Relaxed crystal structures

EuNi4B (P6/mmm), relaxed in r2SCAN:
{"group": "P6/mmm", "cell": {"a": 5.041, "c": 6.825}, "sites": [["Eu", "1a", 0, 0, 0], ["Eu", "1b", 0, 0, 0.5], ["Ni", "2c", "1/3", "2/3", 0], ["Ni", "6i", 0.5, 0, 0.2945], ["B", "2d", "1/3", "2/3", 0.5]]}

CeCo4B (P6/mmm), no spin, relaxed in r2SCAN:
{"group": "P6/mmm", "cell": {"a": 4.935, "c": 6.794}, "sites": [["Ce", "1a", 0, 0, 0], ["Ce", "1b", 0, 0, 0.5], ["Co", "2c", "1/3", "2/3", 0], ["Co", "6i", 0.5, 0, 0.2876], ["B", "2d", "1/3", "2/3", 0.5]]}

ScCo3BeB (P6/mmm), relaxed in r2SCAN:
{"group": "P6/mmm", "cell": {"a": 4.902, "c": 6.261}, "sites": [["Sc", "1a", 0, 0, 0], ["Sc", "1b", 0, 0, 0.5], ["Be", "2c", "1/3", "2/3", 0], ["Co", "6i", 0.5, 0, 0.2725], ["B", "2d", "1/3", "2/3", 0.5]]}

ScCo3BeB (P6/mmm), no spin, relaxed in r2SCAN:
{"group": "P6/mmm", "cell": {"a": 4.901, "c": 6.142}, "sites": [["Sc", "1a", 0, 0, 0], ["Sc", "1b", 0, 0, 0.5], ["Be", "2c", "1/3", "2/3", 0], ["Co", "6i", 0.5, 0, 0.2734], ["B", "2d", "1/3", "2/3", 0.5]]}

HfCo3BeB (P6/mmm), relaxed in r2SCAN:
{"group": "P6/mmm", "cell": {"a": 4.846, "c": 6.215}, "sites": [["Hf", "1a", 0, 0, 0], ["Hf", "1b", 0, 0, 0.5], ["Be", "2c", "1/3", "2/3", 0], ["Co", "6i", 0.5, 0, 0.2707], ["B", "2d", "1/3", "2/3", 0.5]]}

TaCo3BeB (P6/mmm), relaxed in r2SCAN:
{"group": "P6/mmm", "cell": {"a": 4.794, "c": 6.081}, "sites": [["Ta", "1a", 0, 0, 0], ["Ta", "1b", 0, 0, 0.5], ["Be", "2c", "1/3", "2/3", 0], ["Co", "6i", 0.5, 0, 0.2697], ["B", "2d", "1/3", "2/3", 0.5]]}

HfNi4B (P6/mmm), relaxed in r2SCAN:
{"group": "P6/mmm", "cell": {"a": 4.767, "c": 6.907}, "sites": [["Hf", "1a", 0, 0, 0], ["Hf", "1b", 0, 0, 0.5], ["Ni", "2c", "1/3", "2/3", 0], ["Ni", "6i", 0.5, 0, 0.288], ["B", "2d", "1/3", "2/3", 0.5]]}

ZrCo3BeB (P6/mmm), relaxed in r2SCAN:
{"group": "P6/mmm", "cell": {"a": 4.909, "c": 6.192}, "sites": [["Zr", "1a", 0, 0, 0], ["Zr", "1b", 0, 0, 0.5], ["Be", "2c", "1/3", "2/3", 0], ["Co", "6i", 0.5, 0, 0.2718], ["B", "2d", "1/3", "2/3", 0.5]]}

ZrCo3BeB (P6/mmm), no spin, relaxed in r2SCAN:
{"group": "P6/mmm", "cell": {"a": 4.873, "c": 6.236}, "sites": [["Zr", "1a", 0, 0, 0], ["Zr", "1b", 0, 0, 0.5], ["Be", "2c", "1/3", "2/3", 0], ["Co", "6i", 0.5, 0, 0.2717], ["B", "2d", "1/3", "2/3", 0.5]]}
